Relaxed structures: P-3m1 Sb2Te(0001) on Pnma NiGe(001)

8 cells of Sb2Te(0001) on 7 of NiGe(001), with [14-50] along [2-10]; the film is strained by +1.5% and −2.7% in the plane and +1.2% along its normal. The learned potential PET-MAD placed the film on the substrate, for up to three pairs of terminations. DFT then relaxed up to 6 Å on each side of the interface, with the rest of the substrate held and the rest of the film rigid, and the same atoms of each slab alone.

The interface (56 Ge, 56 Ni, 48 Sb and 24 Te atoms), relaxed in r2SCAN+rVV10:
184
Lattice="3.4257 10.6304 0 -10.2771 5.3152 0 0 0 40.96" pbc="T T F"
Ge -2.564 1.619 6.673
Ge -9.416 6.934 6.673
Ge -5.99 6.934 6.673
Ge -2.564 6.934 6.673
Ge 0.861 6.934 6.673
Ge -5.99 12.249 6.673
Ge -2.564 12.249 6.673
Ni -7.705 5.44 7.223
Ni -4.279 5.44 7.223
Ni -0.854 5.44 7.223
Ni -7.705 10.755 7.223
Ni -4.279 10.755 7.223
Ni -0.854 10.755 7.223
Ni 2.572 10.755 7.223
Ni -4.279 2.711 7.802
Ni -0.854 2.711 7.802
Ni -7.705 8.026 7.802
Ni -4.279 8.026 7.802
Ni -0.854 8.026 7.802
Ni 2.572 8.026 7.802
Ni -4.279 13.341 7.802
Ge -5.992 4.287 8.325
Ge -2.566 4.287 8.325
Ge 0.86 4.287 8.325
Ge -5.992 9.603 8.325
Ge -2.566 9.603 8.325
Ge 0.86 9.603 8.325
Ge -5.992 14.918 8.325
Ge -0.853 1.052 9.431
Ge -7.705 6.367 9.431
Ge -4.279 6.367 9.431
Ge -0.853 6.367 9.431
Ge -7.705 11.682 9.431
Ge -4.279 11.682 9.431
Ge -0.853 11.682 9.431
Ni -2.568 2.647 10.001
Ni -9.419 7.962 10.001
Ni -5.994 7.962 10.001
Ni -2.568 7.962 10.001
Ni 0.858 7.962 10.001
Ni -5.994 13.277 10.001
Ni -2.568 13.277 10.001
Ni -9.418 5.281 10.65
Ni -5.992 5.281 10.65
Ni -2.567 5.281 10.65
Ni 0.859 5.281 10.65
Ni -5.992 10.596 10.65
Ni -2.566 10.596 10.65
Ni 0.859 10.596 10.65
Ge -4.281 3.677 11.283
Ge -0.856 3.677 11.283
Ge -7.707 8.993 11.283
Ge -4.281 8.993 11.283
Ge -0.856 8.993 11.283
Ge 2.57 8.993 11.283
Ge -4.281 14.308 11.283
Ge -2.583 1.654 12.266
Ge 0.836 6.943 12.271
Ge -9.401 6.959 12.27
Ge -5.979 6.957 12.286
Ge -2.596 6.958 12.275
Ge -5.998 12.27 12.27
Ge -2.576 12.263 12.273
Ni 2.561 10.668 12.848
Ni -7.703 5.344 12.908
Ni -4.289 5.348 12.936
Ni -0.89 5.351 12.903
Ni -7.691 10.665 12.908
Ni -4.295 10.651 12.904
Ni -0.84 10.662 12.884
Ni -4.31 2.684 13.549
Ni -0.853 2.737 13.498
Ni -0.874 7.992 13.549
Ni 2.54 7.96 13.526
Ni -4.287 13.319 13.538
Ni -7.69 7.977 13.554
Ni -4.277 7.968 13.604
Ge 0.868 4.332 14.128
Ge -2.559 9.623 14.148
Ge 0.861 9.567 14.146
Ge -6.025 14.887 14.104
Ge -5.996 4.329 14.181
Ge -2.6 4.311 14.181
Ge -6.007 9.598 14.19
Ge -0.812 1.071 15.04
Ge -0.955 6.297 15.18
Ge -4.309 11.644 15.159
Ge -0.814 11.61 15.172
Ge -7.713 6.267 15.258
Ge -7.772 11.675 15.253
Ge -4.225 6.48 15.456
Ni -2.576 2.574 15.659
Ni -9.276 7.952 15.666
Ni -6.039 13.22 15.726
Ni -2.64 13.233 15.675
Ni 0.663 7.942 15.834
Ni -6.119 7.972 15.839
Ni -2.387 8.04 15.812
Ni -9.606 5.183 16.343
Ni 0.747 5.256 16.418
Ni -2.592 10.626 16.401
Ni 1.052 10.563 16.375
Ni -2.533 5.087 16.529
Ni -5.958 5.2 16.479
Ni -5.942 10.594 16.475
Ge -4.363 14.338 16.831
Ge -0.792 3.492 16.89
Ge -4.302 3.57 16.915
Ge -4.255 8.933 16.937
Ge 2.51 8.825 17.046
Ge -7.76 9.156 17.05
Ge -0.808 9.267 17.159
Sb -0.824 1.097 18.192
Sb -1.696 12.069 18.367
Sb 0.49 6.584 18.538
Sb -5.689 11.76 18.707
Sb -6.604 5.194 19.03
Sb -2.448 4.382 19.26
Sb -3.862 8.235 19.522
Sb 2.549 8.185 19.671
Sb -8.209 8.68 19.673
Sb -1.034 8.746 19.809
Sb -3.574 13.162 20.179
Sb -2.884 1.7 20.306
Sb -8.886 6.103 20.553
Sb -0.019 4.949 20.854
Sb -4.368 5.765 20.889
Sb -5.868 9.799 20.914
Sb -0.271 2.546 23.027
Sb -4.542 3.215 23.006
Sb -1.983 6.567 23.033
Sb -6.294 7.221 23.034
Sb 0.585 9.885 23.043
Sb -7.987 11.217 23.035
Sb -5.405 14.544 23.049
Sb -3.684 10.563 23.064
Sb -2.244 4.104 24.58
Sb -6.526 4.768 24.58
Sb 0.325 7.426 24.58
Sb -3.957 8.09 24.58
Sb -8.239 8.755 24.58
Sb 2.894 10.748 24.58
Sb -1.388 11.412 24.58
Sb -5.67 12.077 24.58
Te -2.57 1.696 27.184
Te 0 5.018 27.184
Te -4.283 5.682 27.184
Te -8.565 6.347 27.184
Te 2.569 8.34 27.184
Te -1.713 9.004 27.184
Te -5.995 9.669 27.184
Te -3.426 12.991 27.184
Sb -0.276 2.575 28.888
Sb -4.559 3.239 28.888
Sb -1.989 6.561 28.888
Sb -6.271 7.226 28.888
Sb 0.58 9.883 28.888
Sb -3.702 10.548 28.888
Sb -7.984 11.212 28.888
Sb -5.415 14.534 28.888
Te -2.223 4.09 30.817
Te -6.505 4.754 30.817
Te 0.347 7.412 30.817
Te -3.936 8.076 30.817
Te -8.218 8.741 30.817
Te 2.916 10.734 30.817
Te -1.366 11.398 30.817
Te -5.648 12.063 30.817
Sb -2.462 1.626 32.793
Sb 0.107 4.948 32.793
Sb -4.175 5.613 32.793
Sb -8.457 6.277 32.793
Sb -1.606 8.935 32.793
Sb -5.888 9.599 32.793
Sb -3.318 12.921 32.793
Sb -7.601 13.586 32.793
Te -0.162 2.495 34.481
Te -4.444 3.16 34.481
Te -1.875 6.482 34.481
Te -6.157 7.146 34.481
Te 0.695 9.804 34.481
Te -3.588 10.468 34.481
Te -7.87 11.133 34.481
Te -5.301 14.455 34.481

The strained slab of P-3m1 Sb2Te(0001) alone (48 Sb and 24 Te atoms), relaxed in r2SCAN+rVV10:
72
Lattice="3.4257 10.6304 0 -10.2771 5.3152 0 0 0 28.8" pbc="T T F"
Sb -2.443 4.256 6.767
Sb -6.729 4.921 6.769
Sb 0.127 7.581 6.764
Sb -4.154 8.24 6.766
Sb -8.439 8.909 6.763
Sb 2.698 10.899 6.77
Sb -1.587 11.564 6.768
Sb -5.867 12.227 6.768
Sb -2.703 1.801 8.292
Sb -0.133 5.127 8.287
Sb -4.416 5.786 8.292
Sb -8.698 6.455 8.295
Sb 2.436 8.444 8.293
Sb -1.847 9.111 8.292
Sb -6.128 9.773 8.291
Sb -3.559 13.095 8.292
Sb -0.377 2.657 10.615
Sb -4.658 3.322 10.613
Sb -2.09 6.644 10.614
Sb -6.372 7.309 10.614
Sb 0.479 9.965 10.614
Sb -3.803 10.631 10.614
Sb -8.085 11.294 10.616
Sb -5.516 14.617 10.613
Sb -2.351 4.189 12.137
Sb -6.634 4.853 12.137
Sb 0.218 7.511 12.137
Sb -4.064 8.175 12.137
Sb -8.346 8.839 12.137
Sb 2.787 10.832 12.137
Sb -1.495 11.497 12.137
Sb -5.777 12.161 12.137
Te -2.677 1.781 14.74
Te -0.108 5.103 14.74
Te -4.39 5.767 14.74
Te -8.672 6.431 14.74
Te 2.462 8.425 14.74
Te -1.821 9.089 14.74
Te -6.103 9.753 14.74
Te -3.533 13.075 14.74
Sb -0.384 2.66 16.444
Sb -4.666 3.324 16.444
Sb -2.097 6.646 16.444
Sb -6.379 7.31 16.444
Sb 0.473 9.968 16.444
Sb -3.81 10.632 16.444
Sb -8.092 11.297 16.444
Sb -5.522 14.619 16.444
Te -2.33 4.175 18.373
Te -6.612 4.839 18.373
Te 0.239 7.497 18.373
Te -4.043 8.161 18.373
Te -8.325 8.825 18.373
Te 2.809 10.819 18.373
Te -1.474 11.483 18.373
Te -5.756 12.147 18.373
Sb -2.569 1.711 20.35
Sb 0 5.033 20.35
Sb -4.282 5.697 20.35
Sb -8.564 6.362 20.35
Sb 2.569 8.355 20.35
Sb -1.713 9.02 20.35
Sb -5.995 9.684 20.35
Sb -3.426 13.006 20.35
Te -0.269 2.58 22.037
Te -4.551 3.244 22.037
Te -1.982 6.566 22.037
Te -6.264 7.231 22.037
Te 0.587 9.889 22.037
Te -3.695 10.553 22.037
Te -7.977 11.217 22.037
Te -5.408 14.539 22.037

The interface (56 Ge, 56 Ni, 48 Sb and 24 Te atoms), relaxed in r2SCAN+rVV10:
184
Lattice="3.4257 10.6304 0 -10.2771 5.3152 0 0 0 40.96" pbc="T T F"
Ge -2.564 1.619 6.591
Ge -9.416 6.934 6.591
Ge -5.99 6.934 6.591
Ge -2.564 6.934 6.591
Ge 0.861 6.934 6.591
Ge -5.99 12.249 6.591
Ge -2.564 12.249 6.591
Ni -7.705 5.44 7.141
Ni -4.279 5.44 7.141
Ni -0.854 5.44 7.141
Ni -7.705 10.755 7.141
Ni -4.279 10.755 7.141
Ni -0.854 10.755 7.141
Ni 2.572 10.755 7.141
Ni -4.279 2.711 7.72
Ni -0.854 2.711 7.72
Ni -7.705 8.026 7.72
Ni -4.279 8.026 7.72
Ni -0.854 8.026 7.72
Ni 2.572 8.026 7.72
Ni -4.279 13.341 7.72
Ge -5.992 4.287 8.243
Ge -2.566 4.287 8.243
Ge 0.86 4.287 8.243
Ge -5.992 9.603 8.243
Ge -2.566 9.603 8.243
Ge 0.86 9.603 8.243
Ge -5.992 14.918 8.243
Ge -0.853 1.052 9.349
Ge -7.705 6.367 9.349
Ge -4.279 6.367 9.349
Ge -0.853 6.367 9.349
Ge -7.705 11.682 9.349
Ge -4.279 11.682 9.349
Ge -0.853 11.682 9.349
Ni -2.568 2.647 9.919
Ni -9.419 7.962 9.919
Ni -5.994 7.962 9.919
Ni -2.568 7.962 9.919
Ni 0.858 7.962 9.919
Ni -5.994 13.277 9.919
Ni -2.568 13.277 9.919
Ni -9.418 5.281 10.568
Ni -5.992 5.281 10.568
Ni -2.567 5.281 10.568
Ni 0.859 5.281 10.568
Ni -5.992 10.596 10.568
Ni -2.566 10.596 10.568
Ni 0.859 10.596 10.568
Ge -4.281 3.677 11.201
Ge -0.856 3.677 11.201
Ge -7.707 8.993 11.201
Ge -4.281 8.993 11.201
Ge -0.856 8.993 11.201
Ge 2.57 8.993 11.201
Ge -4.281 14.308 11.201
Ge -2.54 1.641 12.188
Ge -9.402 6.949 12.201
Ge -6.026 6.96 12.195
Ge -2.582 6.951 12.189
Ge 0.863 6.954 12.187
Ge -6.008 12.276 12.187
Ge -2.589 12.278 12.182
Ni -0.836 5.34 12.809
Ni -4.313 5.363 12.809
Ni 2.591 10.648 12.831
Ni -7.71 10.662 12.837
Ni -4.297 10.673 12.806
Ni -0.841 10.685 12.765
Ni -7.715 5.335 12.867
Ni -4.291 2.698 13.414
Ni -4.303 8.013 13.447
Ni -0.865 7.961 13.434
Ni -0.832 2.644 13.478
Ni -7.709 7.952 13.52
Ni 2.562 7.98 13.482
Ni -4.302 13.307 13.472
Ge -2.574 4.28 13.982
Ge -2.551 9.634 14
Ge 0.836 9.574 14.004
Ge -5.997 4.288 14.078
Ge 0.858 4.281 14.08
Ge -5.999 9.635 14.074
Ge -5.999 14.917 14.105
Ge -0.848 11.676 15.022
Ge -0.927 6.273 15.12
Ge -4.312 6.407 15.125
Ge -4.239 11.633 15.133
Ge -0.886 0.984 15.194
Ge -7.7 11.647 15.168
Ge -7.661 6.316 15.305
Ni -2.568 2.602 15.535
Ni -2.555 7.941 15.527
Ni 0.737 7.879 15.601
Ni -2.569 13.237 15.623
Ni -9.417 7.919 15.66
Ni -5.986 7.983 15.658
Ni -5.965 13.214 15.675
Ni -2.706 5.166 16.18
Ni 0.698 10.432 16.232
Ni -5.808 5.126 16.334
Ni -2.44 10.55 16.294
Ni -9.462 5.158 16.371
Ni 0.834 5.258 16.368
Ni -5.936 10.569 16.419
Ge 2.483 8.902 16.665
Ge -0.901 3.66 16.774
Ge -7.714 9.035 16.817
Ge -4.196 9.008 16.788
Ge -4.238 14.309 16.831
Ge -0.941 8.799 16.942
Ge -4.207 3.437 16.964
Te -1.341 11.431 18.518
Te 0.826 6.389 18.666
Te -5.479 11.523 18.836
Te 3.237 10.383 19.028
Te -3.857 7.612 19.142
Te -6.267 4.515 19.184
Te -2.077 3.665 19.294
Te -7.987 8.183 19.375
Sb -1.221 8.612 19.617
Sb -7.413 13.006 20.54
Sb -3.131 12.458 20.675
Sb 0.306 4.518 20.861
Sb -5.645 9.275 20.902
Sb 1.174 11.704 20.902
Sb -8.255 5.694 21.012
Sb -3.92 5.19 21.159
Te -4.288 2.667 22.72
Te -5.188 13.945 22.747
Te -0.029 2.024 22.826
Te -1.648 6.107 22.828
Te 0.893 9.327 22.818
Te -3.349 10.085 22.762
Te -7.676 10.749 22.782
Te -5.971 6.755 22.879
Sb -1.92 3.562 24.764
Sb -6.202 4.226 24.764
Sb 0.649 6.884 24.764
Sb -3.633 7.548 24.764
Sb -7.915 8.213 24.764
Sb 3.219 10.206 24.764
Sb -1.064 10.87 24.764
Sb -5.346 11.535 24.764
Te 0.372 4.442 26.469
Te -3.911 5.107 26.469
Te -8.193 5.771 26.469
Te -1.341 8.429 26.469
Te -5.623 9.093 26.469
Te 1.228 11.751 26.469
Te -3.054 12.415 26.469
Te -7.336 13.08 26.469
Sb 0.047 2.035 29.072
Sb -4.235 2.699 29.072
Sb -1.666 6.021 29.072
Sb -5.948 6.685 29.072
Sb 0.904 9.343 29.072
Sb -3.379 10.007 29.072
Sb -7.661 10.672 29.072
Sb -5.091 13.994 29.072
Sb -1.927 3.568 30.593
Sb -6.209 4.232 30.593
Sb 0.642 6.89 30.593
Sb -3.64 7.554 30.593
Sb -7.922 8.219 30.593
Sb 3.212 10.212 30.593
Sb -1.071 10.877 30.593
Sb -5.353 11.541 30.593
Sb 0.402 4.425 32.92
Sb -3.88 5.09 32.92
Sb -8.162 5.754 32.92
Sb -1.311 8.412 32.92
Sb -5.593 9.076 32.92
Sb 1.259 11.734 32.92
Sb -3.023 12.398 32.92
Sb -7.306 13.063 32.92
Sb 0.141 1.97 34.447
Sb -4.142 2.634 34.447
Sb -1.572 5.956 34.447
Sb -5.854 6.62 34.447
Sb 0.997 9.278 34.447
Sb -3.285 9.942 34.447
Sb -7.567 10.607 34.447
Sb -4.998 13.929 34.447

The strained slab of P-3m1 Sb2Te(0001) alone (48 Sb and 24 Te atoms), relaxed in r2SCAN+rVV10:
72
Lattice="3.4257 10.6304 0 -10.2771 5.3152 0 0 0 28.8" pbc="T T F"
Te -2.061 3.677 6.762
Te -6.341 4.341 6.763
Te 0.508 7.002 6.762
Te -3.773 7.664 6.763
Te -8.058 8.33 6.764
Te 3.076 10.323 6.762
Te -1.202 10.986 6.758
Te -5.486 11.652 6.764
Sb -2.32 1.229 8.447
Sb 0.247 4.553 8.446
Sb -4.032 5.215 8.448
Sb -8.316 5.879 8.446
Sb -1.464 8.538 8.447
Sb -5.746 9.202 8.447
Sb -3.175 12.522 8.447
Sb -7.46 13.189 8.446
Te 0 2.084 10.422
Te -4.281 2.748 10.422
Te -1.711 6.071 10.423
Te -5.995 6.735 10.423
Te 0.855 9.39 10.422
Te -3.426 10.057 10.424
Te -7.708 10.721 10.422
Te -5.137 14.042 10.422
Sb -1.943 3.594 12.36
Sb -6.226 4.258 12.36
Sb 0.626 6.916 12.36
Sb -3.656 7.58 12.36
Sb -7.938 8.245 12.36
Sb 3.195 10.238 12.36
Sb -1.087 10.902 12.36
Sb -5.369 11.567 12.36
Te -2.221 1.152 14.064
Te 0.348 4.474 14.064
Te -3.934 5.139 14.064
Te -8.216 5.803 14.064
Te -1.365 8.461 14.064
Te -5.647 9.125 14.064
Te -3.078 12.447 14.064
Te -7.36 13.111 14.064
Sb 0.024 2.066 16.667
Sb -4.258 2.731 16.667
Sb -1.689 6.053 16.667
Sb -5.971 6.717 16.667
Sb 0.88 9.375 16.667
Sb -3.402 10.039 16.667
Sb -7.684 10.704 16.667
Sb -5.115 14.026 16.667
Sb -1.951 3.6 18.189
Sb -6.233 4.264 18.189
Sb 0.619 6.922 18.189
Sb -3.663 7.586 18.189
Sb -7.946 8.251 18.189
Sb 3.188 10.244 18.189
Sb -1.094 10.908 18.189
Sb -5.376 11.573 18.189
Sb -2.19 1.135 20.515
Sb 0.379 4.457 20.515
Sb -3.903 5.122 20.515
Sb -8.185 5.786 20.515
Sb -1.334 8.444 20.515
Sb -5.616 9.108 20.515
Sb -3.047 12.43 20.515
Sb -7.329 13.094 20.515
Sb 0.117 2.001 22.042
Sb -4.165 2.666 22.042
Sb -1.596 5.988 22.042
Sb -5.878 6.652 22.042
Sb 0.974 9.31 22.042
Sb -3.309 9.974 22.042
Sb -7.591 10.639 22.042
Sb -5.021 13.96 22.042
